Relaxed surfaces of GaP (P63mc)

Miller indices refer to the conventional cell with roughly a = 3.9 Å, c = 6.4 Å. A slab's termination, or an adsorbate's site, needn't be the most stable one. Unless it was free, the lattice is the bulk crystal's, which may come from another functional.

A (10-10) slab (10 Ga and 10 P atoms), relaxed in r2SCAN+rVV10:
20
Lattice="3.832 0 0 0 6.3183 0 0 0 28.3206" pbc="T T F"
P 1.916 2.434 6.771
Ga 1.916 0.295 7.442
Ga 0 3.047 7.99
P 0 5.46 8.069
P 0 2.341 10.267
Ga 0 6.299 10.32
Ga 1.916 3.112 11.382
P 1.916 5.48 11.404
P 1.916 2.33 13.604
Ga 1.916 6.289 13.616
Ga 0 3.129 14.705
P 0 5.489 14.717
P 0 2.321 16.917
Ga 0 6.271 16.938
Ga 1.916 3.14 18
P 1.916 5.5 18.053
P 1.916 2.301 20.252
Ga 1.916 6.206 20.331
Ga 0 3.454 20.878
P 0 5.593 21.549

A (11-20) slab (14 Ga and 14 P atoms), relaxed in r2SCAN+rVV10:
28
Lattice="6.3183 0 0 0 6.6372 0 0 0 25.4359" pbc="T T F"
P 5.528 2.111 6.801
P 2.369 4.526 6.801
Ga 3.359 2.544 7.388
Ga 0.2 4.093 7.388
Ga 6.266 1.135 8.817
Ga 3.107 5.502 8.817
P 2.322 1.093 8.881
P 5.481 5.545 8.881
Ga 3.122 2.211 10.816
P 5.487 2.206 10.789
P 2.328 4.432 10.789
Ga 6.281 4.426 10.816
P 2.32 1.098 12.718
Ga 6.276 1.117 12.718
Ga 3.117 5.521 12.718
P 5.479 5.54 12.718
Ga 3.122 2.211 14.62
P 5.487 2.206 14.647
P 2.328 4.432 14.647
Ga 6.281 4.426 14.62
P 2.322 1.093 16.555
Ga 6.266 1.135 16.619
Ga 3.107 5.502 16.619
P 5.481 5.545 16.555
Ga 3.359 2.544 18.048
Ga 0.2 4.093 18.048
P 5.528 2.111 18.635
P 2.369 4.526 18.635

A (21-30) slab (18 Ga and 18 P atoms), relaxed in r2SCAN+rVV10:
36
Lattice="6.3183 0 0 0 10.1385 0 0 0 24.3926" pbc="T T F"
P 2.371 8.038 6.796
P 5.517 5.671 7.25
Ga 0.214 7.712 7.46
Ga 3.348 6.208 7.758
P 2.4 1.519 8.002
P 5.446 9.413 8.634
Ga 3.042 9.469 8.559
Ga 0.257 1.294 8.66
Ga 6.266 5.078 9.401
P 2.319 5.037 9.483
Ga 3.093 2.819 9.816
P 5.469 2.905 9.896
P 2.319 8.69 10.702
Ga 6.27 8.679 10.774
P 5.471 6.497 11.133
Ga 3.103 6.515 11.166
P 2.315 2.17 11.962
Ga 6.267 2.184 12.015
P 5.474 0.003 12.43
Ga 3.108 10.127 12.377
Ga 6.262 5.796 13.226
P 2.312 5.814 13.259
Ga 3.111 3.632 13.618
P 5.478 3.621 13.691
P 2.309 9.406 14.497
Ga 6.252 9.492 14.577
P 5.478 7.274 14.909
Ga 3.107 7.233 14.991
Ga 3.416 0.878 15.733
Ga 6.202 2.842 15.834
P 2.287 2.898 15.758
P 5.559 0.653 16.391
Ga 0.189 6.103 16.634
Ga 3.374 4.599 16.933
P 2.358 6.64 17.143
P 5.53 4.273 17.597

A (10-13) slab (28 Ga and 28 P atoms), relaxed in r2SCAN+rVV10 with the first 24 atoms held:
56
Lattice="7.664 0 0 1.916 11.7915 0 0 0 25.1213" pbc="T T F"
Ga 1.916 6.013 10.526
Ga 5.748 6.013 10.526
P 3.832 10.08 10.742
P 7.664 10.08 10.742
Ga 1.916 11.442 10.823
Ga 5.748 11.442 10.823
P 1.916 3.717 11.038
P 5.748 3.717 11.038
Ga 3.832 3.211 12.305
Ga 7.664 3.211 12.305
P 1.916 7.278 12.52
P 5.748 7.278 12.52
Ga 3.832 8.64 12.601
Ga 7.664 8.64 12.601
P 3.832 0.915 12.817
P 7.664 0.915 12.817
Ga 1.916 0.409 14.083
Ga 5.748 0.409 14.083
P 3.832 4.476 14.298
P 7.664 4.476 14.298
Ga 1.916 5.838 14.379
Ga 5.748 5.838 14.379
P 3.832 9.905 14.595
P 7.664 9.905 14.595
P 1.927 3.794 6.979
P 5.738 3.778 6.998
P 1.943 9.136 7.285
P 5.721 9.136 7.284
Ga 6.437 11.273 7.453
Ga 8.894 11.275 7.45
Ga 3.837 4.894 7.694
Ga 7.66 4.86 7.666
Ga 7.664 8.801 8.616
Ga 3.833 8.918 8.635
Ga 1.917 2.488 8.949
P 3.828 1.117 8.97
P 7.669 1.117 8.969
Ga 5.749 2.49 8.998
P 7.664 6.531 9.292
P 3.832 6.578 9.292
Ga 1.916 9.436 15.947
Ga 5.748 9.559 15.91
P 5.749 1.65 16.04
P 1.915 1.809 16.14
Ga 3.919 3.083 16.224
Ga 7.577 3.084 16.223
P 5.747 7.242 16.314
P 1.916 7.02 16.488
Ga 3.955 6.145 17.25
Ga 7.54 6.144 17.247
Ga 3.828 11.724 17.492
Ga 7.671 11.652 17.5
P 1.936 10.52 18.063
P 5.732 10.541 18.068
P 4.611 4.198 18.258
P 6.886 4.198 18.257
